Relaxed structures from a DFT study of Mo(CH2CHCH2) adsorbed on Mo(111)

They can include metastable forms and reference structures, such as a clean host or a free molecule. Learned potentials proposed many of the starting structures, and made any amorphous part.

A slab (C3H5Mo85), relaxed in rev-vdW-DF2 with the first 42 atoms held:
93
Lattice="11.7814 0 0 -5.8907 10.203 0 0 0 27.5" pbc="T T F"
Mo 9.257 0.486 6
Mo 1.683 1.943 6
Mo 5.891 3.401 6
Mo -1.683 4.859 6
Mo 2.525 6.316 6
Mo 6.732 7.774 6
Mo -0.841 9.231 6
Mo 6.732 0.972 6.909
Mo -0.841 2.429 6.909
Mo 3.366 3.887 6.909
Mo 7.574 5.344 6.909
Mo 0 6.802 6.909
Mo 4.208 8.26 6.909
Mo -3.366 9.717 6.909
Mo 0 0 7.818
Mo 4.208 1.458 7.818
Mo 8.415 2.915 7.818
Mo 0.842 4.373 7.818
Mo 5.049 5.83 7.818
Mo -2.525 7.288 7.818
Mo 1.683 8.745 7.818
Mo 9.257 0.486 8.727
Mo 1.683 1.943 8.727
Mo 5.891 3.401 8.727
Mo -1.683 4.859 8.727
Mo 2.525 6.316 8.727
Mo 6.732 7.774 8.727
Mo -0.841 9.231 8.727
Mo 6.732 0.972 9.636
Mo -0.841 2.429 9.636
Mo 3.366 3.887 9.636
Mo 7.574 5.344 9.636
Mo 0 6.802 9.636
Mo 4.208 8.26 9.636
Mo -3.366 9.717 9.636
Mo 0 0 10.545
Mo 4.208 1.458 10.545
Mo 8.415 2.915 10.545
Mo 0.842 4.373 10.545
Mo 5.049 5.83 10.545
Mo -2.525 7.288 10.545
Mo 1.683 8.745 10.545
Mo 9.26 0.488 11.469
Mo 1.689 1.947 11.468
Mo 5.892 3.399 11.465
Mo -1.685 4.859 11.47
Mo 2.519 6.316 11.47
Mo 6.729 7.776 11.452
Mo -0.845 9.228 11.464
Mo 6.73 0.971 12.4
Mo -0.841 2.426 12.401
Mo 3.362 3.883 12.399
Mo 7.577 5.325 12.387
Mo 0.001 6.795 12.405
Mo 4.199 8.254 12.389
Mo -3.36 9.727 12.388
Mo 0.001 0 13.283
Mo 4.204 1.454 13.294
Mo 8.406 2.914 13.293
Mo 0.837 4.364 13.296
Mo 5.046 5.824 13.277
Mo -2.539 7.288 13.309
Mo 1.686 8.75 13.286
Mo 6.744 7.763 14.122
Mo 9.278 0.499 14.272
Mo 1.661 1.937 14.287
Mo 5.864 3.414 14.28
Mo -1.673 4.854 14.283
Mo 2.517 6.298 14.272
Mo -0.83 9.217 14.27
Mo 6.731 0.975 15.016
Mo -0.849 2.427 15.039
Mo 3.356 3.878 15.036
Mo 7.572 5.316 15.047
Mo 0.015 6.796 15.026
Mo 4.19 8.258 15.023
Mo -3.35 9.731 15.047
Mo 0.836 4.37 15.749
Mo 1.683 8.757 15.741
Mo 4.208 1.445 15.757
Mo 8.398 2.915 15.756
Mo -2.597 7.302 15.825
Mo 5.054 5.846 15.865
Mo 5.893 10.172 15.866
Mo 6.719 7.771 16.66
H 4.129 6.839 17.872
H 4.642 9.57 17.875
C 5.206 6.742 18.136
C 5.679 9.271 18.142
H 5.432 5.824 18.691
C 5.859 7.927 18.651
H -5.561 10.042 18.702
H 6.619 7.783 19.428

A slab (C3H5Mo85), relaxed in rev-vdW-DF2 with the first 42 atoms held:
93
Lattice="11.7814 0 0 -5.8907 10.203 0 0 0 27.5" pbc="T T F"
Mo 9.257 0.486 6
Mo 1.683 1.943 6
Mo 5.891 3.401 6
Mo -1.683 4.859 6
Mo 2.525 6.316 6
Mo 6.732 7.774 6
Mo -0.841 9.231 6
Mo 6.732 0.972 6.909
Mo -0.841 2.429 6.909
Mo 3.366 3.887 6.909
Mo 7.574 5.344 6.909
Mo 0 6.802 6.909
Mo 4.208 8.26 6.909
Mo -3.366 9.717 6.909
Mo 0 0 7.818
Mo 4.208 1.458 7.818
Mo 8.415 2.915 7.818
Mo 0.842 4.373 7.818
Mo 5.049 5.83 7.818
Mo -2.525 7.288 7.818
Mo 1.683 8.745 7.818
Mo 9.257 0.486 8.727
Mo 1.683 1.943 8.727
Mo 5.891 3.401 8.727
Mo -1.683 4.859 8.727
Mo 2.525 6.316 8.727
Mo 6.732 7.774 8.727
Mo -0.841 9.231 8.727
Mo 6.732 0.972 9.636
Mo -0.841 2.429 9.636
Mo 3.366 3.887 9.636
Mo 7.574 5.344 9.636
Mo 0 6.802 9.636
Mo 4.208 8.26 9.636
Mo -3.366 9.717 9.636
Mo 0 0 10.545
Mo 4.208 1.458 10.545
Mo 8.415 2.915 10.545
Mo 0.842 4.373 10.545
Mo 5.049 5.83 10.545
Mo -2.525 7.288 10.545
Mo 1.683 8.745 10.545
Mo 9.257 0.482 11.454
Mo 1.682 1.94 11.46
Mo 5.894 3.404 11.466
Mo -1.683 4.856 11.463
Mo 2.527 6.317 11.476
Mo 6.729 7.772 11.476
Mo -0.847 9.233 11.464
Mo 6.718 0.966 12.38
Mo -0.837 2.432 12.379
Mo 3.363 3.891 12.389
Mo 7.573 5.342 12.403
Mo -0.006 6.799 12.394
Mo 4.205 8.248 12.379
Mo -3.369 9.715 12.392
Mo 11.763 -0.001 13.304
Mo 4.212 1.464 13.287
Mo 8.415 2.906 13.314
Mo 0.833 4.363 13.292
Mo 5.034 5.84 13.3
Mo -2.522 7.288 13.294
Mo 1.678 8.738 13.28
Mo 9.24 0.478 14.148
Mo 1.688 1.94 14.254
Mo 5.891 3.423 14.27
Mo -1.691 4.867 14.271
Mo 2.495 6.353 14.287
Mo 6.73 7.776 14.264
Mo -0.851 9.233 14.269
Mo 6.706 0.995 15.045
Mo 3.353 3.896 15.01
Mo 7.573 5.367 15.027
Mo -0.018 6.789 15.033
Mo -3.362 9.726 15.02
Mo -0.841 2.436 15.054
Mo 4.216 8.249 15.124
Mo -2.529 7.295 15.746
Mo 0.026 0.103 15.824
Mo 4.197 1.482 15.755
Mo 8.415 2.848 15.827
Mo 0.843 4.352 15.758
Mo 5.045 5.753 15.763
Mo 1.55 8.777 15.86
Mo 9.237 0.384 16.663
H 4.646 7.83 17.092
C 4.784 8.93 17.471
H 2.287 7.856 17.707
H 5.82 8.994 17.863
C 2.373 8.931 18.05
C 3.727 9.31 18.391
H 1.59 9.183 18.774
H 3.966 9.812 19.334

A slab (C3H5Mo85), relaxed in rev-vdW-DF2 with the first 42 atoms held:
93
Lattice="11.7814 0 0 -5.8907 10.203 0 0 0 27.5" pbc="T T F"
Mo 9.257 0.486 6
Mo 1.683 1.943 6
Mo 5.891 3.401 6
Mo -1.683 4.859 6
Mo 2.525 6.316 6
Mo 6.732 7.774 6
Mo -0.841 9.231 6
Mo 6.732 0.972 6.909
Mo -0.841 2.429 6.909
Mo 3.366 3.887 6.909
Mo 7.574 5.344 6.909
Mo 0 6.802 6.909
Mo 4.208 8.26 6.909
Mo -3.366 9.717 6.909
Mo 0 0 7.818
Mo 4.208 1.458 7.818
Mo 8.415 2.915 7.818
Mo 0.842 4.373 7.818
Mo 5.049 5.83 7.818
Mo -2.525 7.288 7.818
Mo 1.683 8.745 7.818
Mo 9.257 0.486 8.727
Mo 1.683 1.943 8.727
Mo 5.891 3.401 8.727
Mo -1.683 4.859 8.727
Mo 2.525 6.316 8.727
Mo 6.732 7.774 8.727
Mo -0.841 9.231 8.727
Mo 6.732 0.972 9.636
Mo -0.841 2.429 9.636
Mo 3.366 3.887 9.636
Mo 7.574 5.344 9.636
Mo 0 6.802 9.636
Mo 4.208 8.26 9.636
Mo -3.366 9.717 9.636
Mo 0 0 10.545
Mo 4.208 1.458 10.545
Mo 8.415 2.915 10.545
Mo 0.842 4.373 10.545
Mo 5.049 5.83 10.545
Mo -2.525 7.288 10.545
Mo 1.683 8.745 10.545
Mo -1.684 4.861 11.44
Mo 9.257 0.485 11.463
Mo 1.679 1.946 11.471
Mo 5.887 3.401 11.469
Mo 2.521 6.313 11.464
Mo 6.735 7.773 11.468
Mo -0.838 9.233 11.468
Mo 6.729 0.967 12.395
Mo -0.838 2.417 12.389
Mo 3.366 3.88 12.405
Mo 7.565 5.339 12.394
Mo 0.002 6.804 12.391
Mo 4.208 8.257 12.396
Mo -3.363 9.716 12.399
Mo 11.772 0.001 13.29
Mo 4.2 1.453 13.293
Mo 8.411 2.907 13.282
Mo 0.825 4.374 13.313
Mo 5.049 5.834 13.287
Mo -2.522 7.289 13.287
Mo 1.681 8.738 13.292
Mo -1.697 4.851 14.174
Mo 9.239 0.49 14.277
Mo 1.689 1.932 14.293
Mo 5.881 3.383 14.281
Mo 2.531 6.305 14.279
Mo 6.751 7.788 14.278
Mo -0.849 9.235 14.289
Mo 6.725 0.959 15.033
Mo 3.379 3.879 15.027
Mo 7.546 5.345 15.037
Mo 4.209 8.261 15.015
Mo -3.369 9.72 15.038
Mo -0.838 2.4 15.054
Mo 0.021 6.816 15.054
Mo 4.199 1.457 15.748
Mo 5.04 5.844 15.742
Mo 8.438 2.873 15.837
Mo 0.777 4.384 15.806
Mo -2.487 7.3 15.835
Mo 1.692 8.738 15.759
Mo 5.874 10.193 15.757
Mo -1.784 4.875 16.65
H 7.305 5.392 17.982
H 7.959 3.058 18.284
C 8.76 3.82 18.287
C 8.342 5.186 18.273
C -2.536 6.289 18.312
H -2.983 7.299 18.321
H 9.623 3.523 18.899
H -1.621 6.223 18.917

A slab (C3H5Mo85), relaxed in rev-vdW-DF2 with the first 42 atoms held:
93
Lattice="11.7814 0 0 -5.8907 10.203 0 0 0 27.5" pbc="T T F"
Mo 9.257 0.486 6
Mo 1.683 1.943 6
Mo 5.891 3.401 6
Mo -1.683 4.859 6
Mo 2.525 6.316 6
Mo 6.732 7.774 6
Mo -0.841 9.231 6
Mo 6.732 0.972 6.909
Mo -0.841 2.429 6.909
Mo 3.366 3.887 6.909
Mo 7.574 5.344 6.909
Mo 0 6.802 6.909
Mo 4.208 8.26 6.909
Mo -3.366 9.717 6.909
Mo 0 0 7.818
Mo 4.208 1.458 7.818
Mo 8.415 2.915 7.818
Mo 0.842 4.373 7.818
Mo 5.049 5.83 7.818
Mo -2.525 7.288 7.818
Mo 1.683 8.745 7.818
Mo 9.257 0.486 8.727
Mo 1.683 1.943 8.727
Mo 5.891 3.401 8.727
Mo -1.683 4.859 8.727
Mo 2.525 6.316 8.727
Mo 6.732 7.774 8.727
Mo -0.841 9.231 8.727
Mo 6.732 0.972 9.636
Mo -0.841 2.429 9.636
Mo 3.366 3.887 9.636
Mo 7.574 5.344 9.636
Mo 0 6.802 9.636
Mo 4.208 8.26 9.636
Mo -3.366 9.717 9.636
Mo 0 0 10.545
Mo 4.208 1.458 10.545
Mo 8.415 2.915 10.545
Mo 0.842 4.373 10.545
Mo 5.049 5.83 10.545
Mo -2.525 7.288 10.545
Mo 1.683 8.745 10.545
Mo -0.847 9.226 11.438
Mo 9.257 0.483 11.462
Mo 1.687 1.944 11.462
Mo 5.89 3.404 11.463
Mo -1.68 4.867 11.473
Mo 2.518 6.315 11.478
Mo 6.732 7.775 11.468
Mo 6.735 0.972 12.381
Mo -0.841 2.431 12.389
Mo 3.361 3.891 12.398
Mo 7.567 5.345 12.398
Mo 0.002 6.8 12.384
Mo 4.205 8.255 12.394
Mo -3.373 9.709 12.381
Mo 0.001 0.001 13.291
Mo 4.211 1.451 13.303
Mo 8.409 2.902 13.287
Mo 0.828 4.376 13.293
Mo 5.043 5.833 13.292
Mo -2.516 7.296 13.315
Mo 1.666 8.729 13.301
Mo -0.826 9.227 14.175
Mo 9.243 0.463 14.256
Mo 1.691 1.934 14.253
Mo 5.891 3.418 14.27
Mo -1.704 4.874 14.267
Mo 2.502 6.326 14.28
Mo 6.719 7.771 14.279
Mo -0.847 2.427 15.004
Mo 3.347 3.899 15.017
Mo 7.565 5.333 15.028
Mo 4.205 8.261 15.031
Mo 6.741 0.997 15.053
Mo -3.403 9.729 15.052
Mo -0.007 6.711 15.195
Mo 5.044 5.832 15.741
Mo 11.771 0.014 15.762
Mo 4.2 1.456 15.806
Mo 8.407 2.902 15.753
Mo 0.824 4.319 15.792
Mo -2.597 7.344 15.815
Mo 1.738 8.858 15.875
Mo -0.779 9.22 16.591
C 0.259 5.828 17.386
H -0.434 5.021 17.709
H 1.284 5.662 17.784
C -0.261 7.157 17.771
H 1.745 7.949 17.903
C 0.67 8.268 17.997
H -1.174 7.133 18.386
H 0.56 8.855 18.921

A slab (C3H5Mo85), relaxed in rev-vdW-DF2 with the first 42 atoms held:
93
Lattice="11.7814 0 0 -5.8907 10.203 0 0 0 27.5" pbc="T T F"
Mo 9.257 0.486 6
Mo 1.683 1.943 6
Mo 5.891 3.401 6
Mo -1.683 4.859 6
Mo 2.525 6.316 6
Mo 6.732 7.774 6
Mo -0.841 9.231 6
Mo 6.732 0.972 6.909
Mo -0.841 2.429 6.909
Mo 3.366 3.887 6.909
Mo 7.574 5.344 6.909
Mo 0 6.802 6.909
Mo 4.208 8.26 6.909
Mo -3.366 9.717 6.909
Mo 0 0 7.818
Mo 4.208 1.458 7.818
Mo 8.415 2.915 7.818
Mo 0.842 4.373 7.818
Mo 5.049 5.83 7.818
Mo -2.525 7.288 7.818
Mo 1.683 8.745 7.818
Mo 9.257 0.486 8.727
Mo 1.683 1.943 8.727
Mo 5.891 3.401 8.727
Mo -1.683 4.859 8.727
Mo 2.525 6.316 8.727
Mo 6.732 7.774 8.727
Mo -0.841 9.231 8.727
Mo 6.732 0.972 9.636
Mo -0.841 2.429 9.636
Mo 3.366 3.887 9.636
Mo 7.574 5.344 9.636
Mo 0 6.802 9.636
Mo 4.208 8.26 9.636
Mo -3.366 9.717 9.636
Mo 0 0 10.545
Mo 4.208 1.458 10.545
Mo 8.415 2.915 10.545
Mo 0.842 4.373 10.545
Mo 5.049 5.83 10.545
Mo -2.525 7.288 10.545
Mo 1.683 8.745 10.545
Mo 6.737 7.774 11.438
Mo 9.261 0.488 11.462
Mo 1.685 1.947 11.465
Mo 5.893 3.4 11.471
Mo -1.69 4.864 11.476
Mo 2.521 6.319 11.468
Mo -0.844 9.226 11.467
Mo 6.737 0.972 12.389
Mo -0.842 2.433 12.392
Mo 3.364 3.885 12.392
Mo 7.572 5.348 12.378
Mo -0.003 6.796 12.4
Mo 4.199 8.246 12.376
Mo -3.361 9.719 12.38
Mo 4.209 1.45 13.294
Mo 8.398 2.936 13.295
Mo 0.843 4.374 13.294
Mo 5.063 5.82 13.289
Mo -2.559 7.277 13.326
Mo 1.681 8.744 13.289
Mo -5.883 10.194 13.296
Mo 9.273 0.472 14.244
Mo 5.879 3.421 14.24
Mo 6.704 7.766 14.172
Mo 1.676 1.962 14.269
Mo -1.693 4.85 14.264
Mo 2.532 6.309 14.272
Mo -0.833 9.216 14.265
Mo 6.746 0.98 15.014
Mo -0.857 2.441 15.017
Mo 3.37 3.877 15.026
Mo 0.001 6.79 15.023
Mo 4.163 8.267 15.046
Mo -3.339 9.753 15.043
Mo 7.551 5.268 15.206
Mo 0.848 4.385 15.747
Mo 4.211 1.45 15.761
Mo 8.459 2.822 15.793
Mo -2.55 7.378 15.824
Mo 1.684 8.76 15.758
Mo -5.863 10.191 15.812
Mo 5.012 5.889 15.92
Mo 6.699 7.867 16.607
C 7.816 4.546 17.359
H 5.745 3.952 17.648
C 6.395 4.832 17.568
H 8.055 3.504 17.735
H 8.518 5.22 17.874
C 5.874 6.099 18.023
H 6.637 6.775 18.499
H 4.962 6.084 18.636
